Relaxed structures: I4/mmm Pr2O2Te(102) on P63mc CdSe(10-10)

2 cells of Pr2O2Te(102) on 4 of CdSe(10-10), with [010] along [1-21-3]; the film is strained by +2.5% and −4.7% in the plane and +1.1% along its normal. The learned potential PET-MAD placed the film on the substrate, for up to three pairs of terminations. DFT then relaxed up to 6 Å on each side of the interface, with the rest of the substrate held and the rest of the film rigid, and the same atoms of each slab alone.

The interface (48 Cd, 44 O, 44 Pr, 48 Se and 22 Te atoms), relaxed in r2SCAN+rVV10:
206
Lattice="4.3285 7.0487 0 -12.9854 7.0487 0 0 0 53.76" pbc="T T F"
Se -6.494 4.154 6.609
Se -2.165 4.154 6.609
Se 2.163 4.154 6.609
Se -6.493 11.203 6.609
Cd -10.818 6.535 7.446
Cd -6.49 6.535 7.446
Cd -2.161 6.535 7.446
Cd 2.167 6.535 7.446
Cd -4.328 3.524 7.957
Cd 0 3.524 7.957
Cd -8.657 10.572 7.957
Cd -4.328 10.572 7.957
Se 0.001 0.805 8.077
Se -8.656 7.853 8.077
Se -4.327 7.853 8.077
Se 0.001 7.853 8.077
Se -4.329 4.354 10.511
Se -0.001 4.354 10.511
Se -8.657 11.402 10.511
Se -4.329 11.402 10.511
Cd -8.656 7.003 10.596
Cd -4.328 7.003 10.596
Cd 0.001 7.003 10.596
Cd -8.656 14.052 10.596
Cd -2.164 3.523 11.789
Cd 2.164 3.523 11.789
Se -10.821 7.919 11.789
Se -6.493 7.919 11.789
Se -2.164 7.919 11.789
Se 2.164 7.919 11.789
Cd -6.493 10.571 11.789
Cd -2.164 10.571 11.789
Se -6.493 4.394 14.288
Se -2.164 4.394 14.288
Se 2.164 4.394 14.288
Cd -10.821 7.047 14.288
Cd -6.493 7.047 14.288
Cd -2.164 7.047 14.288
Cd 2.164 7.047 14.288
Se -6.493 11.443 14.288
Se 0 0.87 15.537
Cd -4.329 3.523 15.537
Cd 0 3.523 15.537
Se -8.657 7.919 15.537
Se -4.328 7.919 15.537
Se 0 7.919 15.537
Cd -8.657 10.571 15.537
Cd -4.329 10.571 15.537
Se -4.329 4.394 18.036
Se 0 4.394 18.036
Cd -8.657 7.047 18.036
Cd -4.329 7.047 18.036
Cd 0 7.047 18.036
Cd 4.328 7.047 18.036
Se -8.657 11.443 18.036
Se -4.329 11.443 18.036
Cd -2.164 3.523 19.286
Cd 2.164 3.523 19.286
Se -10.821 7.919 19.286
Se -6.493 7.919 19.286
Se -2.164 7.919 19.286
Se 2.164 7.919 19.286
Cd -6.493 10.571 19.286
Cd -2.164 10.571 19.286
Se -6.493 4.394 21.785
Se -2.164 4.394 21.785
Se 2.164 4.394 21.785
Cd -10.821 7.047 21.785
Cd -6.493 7.047 21.785
Cd -2.164 7.047 21.785
Cd 2.164 7.047 21.785
Se -6.493 11.443 21.785
Se -8.635 8.039 22.816
Se -0.01 0.9 22.955
Cd -4.313 3.485 23.021
Se -4.329 7.915 23.036
Cd -4.346 10.559 23.009
Cd -0.002 3.553 23.085
Se -0.029 7.892 23.062
Cd -8.65 10.688 23.112
Cd -8.55 7.145 25.237
Cd -8.657 14.08 25.426
Cd -4.321 7.064 25.527
Se -4.45 11.482 25.54
Se -4.287 4.385 25.552
Se -0.202 4.428 25.602
Cd -0.234 7.101 25.625
Se -8.399 11.396 25.633
Se -10.726 8.144 26.259
Cd -2.217 10.425 26.286
Cd 2.113 3.834 26.65
Se 2.099 7.676 26.633
Cd -2.243 3.212 26.804
Cd -6.114 9.945 26.804
Se -6.554 7.416 26.877
Se -2.323 7.959 26.992
Pr -8.77 8.922 28.581
Pr -6.718 12.794 28.553
O -6.882 10.431 28.823
O -2.508 3.357 28.986
O -9.129 6.758 29.085
Te 2.815 4.829 29.198
O -0.272 6.697 29.235
Te 0.611 1.473 29.43
Pr 1.579 7.981 29.661
Pr -0.555 4.51 29.817
Pr -2.05 7.796 30.305
Pr -4.258 4.32 30.354
O -8.672 8.989 30.843
O -0.098 9.078 30.819
Te -3.247 10.805 30.817
O -6.608 12.548 30.824
O -2.304 5.519 30.891
Te -5.414 7.309 30.922
Pr -6.749 10.275 31.308
Pr -8.918 6.681 31.388
Pr -10.437 10.01 32.067
Pr -8.296 13.585 32.093
O -4.191 4.257 32.646
Te 1.26 6.067 32.576
O -10.651 7.738 32.641
O -2.003 7.781 32.647
O -8.491 11.272 32.605
Te -0.957 2.573 32.716
Pr -0.111 9.046 33.231
Pr -2.28 5.527 33.267
Pr -5.968 5.307 33.803
Pr -3.797 8.826 33.787
O -4.011 6.553 34.397
Te -7.251 8.308 34.403
O -10.492 10.069 34.407
O -1.847 10.077 34.397
Te -5.086 11.832 34.403
O -8.328 13.594 34.407
Pr -10.726 7.771 34.994
Pr -8.562 11.296 34.994
Pr 0.709 4.06 35.547
Pr 2.874 7.584 35.547
O 0.479 1.766 36.143
Te -2.76 3.521 36.148
O 2.643 5.29 36.143
Te -0.596 7.045 36.148
O -6.002 5.282 36.152
O -3.838 8.807 36.152
Pr -4.071 6.509 36.739
Pr -1.907 10.033 36.739
Pr -7.786 6.321 37.292
Pr -5.621 9.846 37.292
O 0.653 4.02 37.897
O 2.817 7.544 37.897
O -5.852 7.552 37.888
Te -9.091 9.307 37.893
O -3.687 11.076 37.888
Te -6.927 12.831 37.893
Pr 0.419 1.722 38.484
Pr 2.583 5.246 38.484
Pr -1.131 5.059 39.037
Pr 1.033 8.583 39.037
O -1.361 2.765 39.633
Te -4.601 4.52 39.638
O -7.842 6.281 39.642
O 0.803 6.289 39.633
Te -2.436 8.044 39.638
O -5.678 9.806 39.642
Pr -5.912 7.508 40.23
Pr -3.748 11.032 40.23
Pr -9.626 7.32 40.783
Pr -7.462 10.845 40.783
O -1.188 5.019 41.387
O 0.977 8.543 41.387
O -7.692 8.551 41.378
Te -10.931 10.306 41.383
O -5.528 12.075 41.378
Te -8.767 13.83 41.383
Pr -1.385 2.742 41.997
Pr 0.779 6.267 41.997
Pr -2.945 6.053 42.505
Pr -0.781 9.578 42.505
O -3.178 3.785 43.127
O -1.013 7.309 43.127
Te -6.403 5.517 43.193
O -9.657 7.317 43.16
Te -4.239 9.042 43.193
O -7.493 10.841 43.16
Pr -7.677 8.544 43.734
Pr -5.513 12.069 43.734
Pr -11.438 8.364 44.363
Pr -9.274 11.889 44.363
O -2.92 6.036 44.905
O -9.458 9.592 44.909
O -0.755 9.56 44.905
O -7.294 13.117 44.909
Te 0.265 4.274 44.951
Te 2.429 7.799 44.951
Pr -3.122 3.748 45.441
Pr -0.958 7.272 45.441
Pr -4.609 7.041 46.13
Pr -2.445 10.565 46.13
O -4.856 4.769 46.631
O -2.692 8.294 46.631
Te -8.156 6.498 46.718
O -11.213 8.245 46.739
Te -5.992 10.023 46.718
O -9.049 11.77 46.739
Pr -9.358 9.534 47.131
Pr -7.194 13.058 47.131

The strained slab of I4/mmm Pr2O2Te(102) alone (44 O, 44 Pr and 22 Te atoms), relaxed in r2SCAN+rVV10:
110
Lattice="4.3285 7.0487 0 -12.9854 7.0487 0 0 0 32" pbc="T T F"
Pr -8.908 9.096 6.779
Pr -6.743 12.62 6.779
O -9.171 6.834 7.099
O -7.007 10.358 7.099
Te 0.766 1.54 7.221
O -2.54 3.257 7.249
Te 2.931 5.065 7.22
O -0.376 6.782 7.249
Pr -0.623 4.505 7.787
Pr 1.542 8.029 7.787
Pr -4.238 4.261 8.507
Pr -2.073 7.785 8.507
O -2.289 5.502 9.018
Te -5.426 7.264 9.001
O -8.734 8.999 8.986
O -0.125 9.026 9.018
Te -3.262 10.788 9.001
O -6.57 12.523 8.986
Pr -8.928 6.699 9.46
Pr -6.763 10.223 9.46
Pr -10.487 10.04 10.178
Pr -8.323 13.564 10.178
Te -0.966 2.501 10.708
Te 1.199 6.025 10.708
O -10.681 7.742 10.73
O -8.517 11.266 10.73
O -4.176 4.221 10.802
O -2.012 7.746 10.802
Pr -2.273 5.488 11.393
Pr -0.108 9.012 11.393
Pr -5.978 5.282 11.905
Pr -3.813 8.807 11.905
O -4.022 6.532 12.505
Te -7.262 8.287 12.511
O -10.503 10.049 12.515
O -1.858 10.057 12.505
Te -5.098 11.812 12.511
O -8.339 13.573 12.515
Pr -10.737 7.751 13.102
Pr -8.573 11.275 13.102
Pr 0.698 4.039 13.655
Pr 2.862 7.564 13.655
O 0.468 1.745 14.251
Te -2.771 3.5 14.256
O -6.013 5.262 14.26
O 2.632 5.27 14.251
Te -0.607 7.024 14.256
O -3.849 8.786 14.26
Pr -4.083 6.488 14.847
Pr -1.918 10.012 14.847
Pr -7.797 6.301 15.4
Pr -5.632 9.825 15.4
O 0.642 3.999 16.005
O -5.863 7.531 15.996
O 2.806 7.523 16.005
Te -9.102 9.286 16.001
O -3.699 11.056 15.996
Te -6.938 12.81 16.001
Pr 0.408 1.701 16.592
Pr 2.572 5.225 16.592
Pr -1.142 5.038 17.145
Pr 1.022 8.562 17.145
O -1.372 2.744 17.741
Te -4.612 4.499 17.746
O 0.792 6.269 17.741
Te -2.448 8.024 17.746
O -7.853 6.261 17.75
O -5.689 9.785 17.75
Pr -5.923 7.487 18.337
Pr -3.759 11.011 18.337
Pr -9.637 7.3 18.89
Pr -7.473 10.824 18.89
O -1.199 4.998 19.495
O -7.703 8.53 19.486
O 0.966 8.522 19.495
Te -10.943 10.285 19.491
O -5.539 12.055 19.486
Te -8.778 13.809 19.491
Pr -1.396 2.722 20.105
Pr 0.768 6.246 20.105
Pr -2.956 6.033 20.613
Pr -0.792 9.557 20.613
O -3.189 3.764 21.235
O -1.025 7.288 21.235
Te -6.414 5.497 21.301
O -9.668 7.296 21.268
Te -4.25 9.021 21.301
O -7.504 10.82 21.268
Pr -7.689 8.524 21.842
Pr -5.524 12.048 21.842
Pr -11.449 8.344 22.471
Pr -9.285 11.868 22.471
O -2.931 6.015 23.013
O -0.767 9.539 23.013
O -9.469 9.572 23.017
O -7.305 13.096 23.017
Te 0.253 4.254 23.059
Te 2.418 7.778 23.059
Pr -3.133 3.727 23.549
Pr -0.969 7.252 23.549
Pr -4.621 7.021 24.237
Pr -2.456 10.545 24.237
O -4.867 4.749 24.739
O -2.703 8.273 24.739
Te -8.168 6.478 24.826
O -11.224 8.225 24.847
Te -6.003 10.002 24.826
O -9.06 11.749 24.847
Pr -9.369 9.513 25.239
Pr -7.205 13.038 25.239
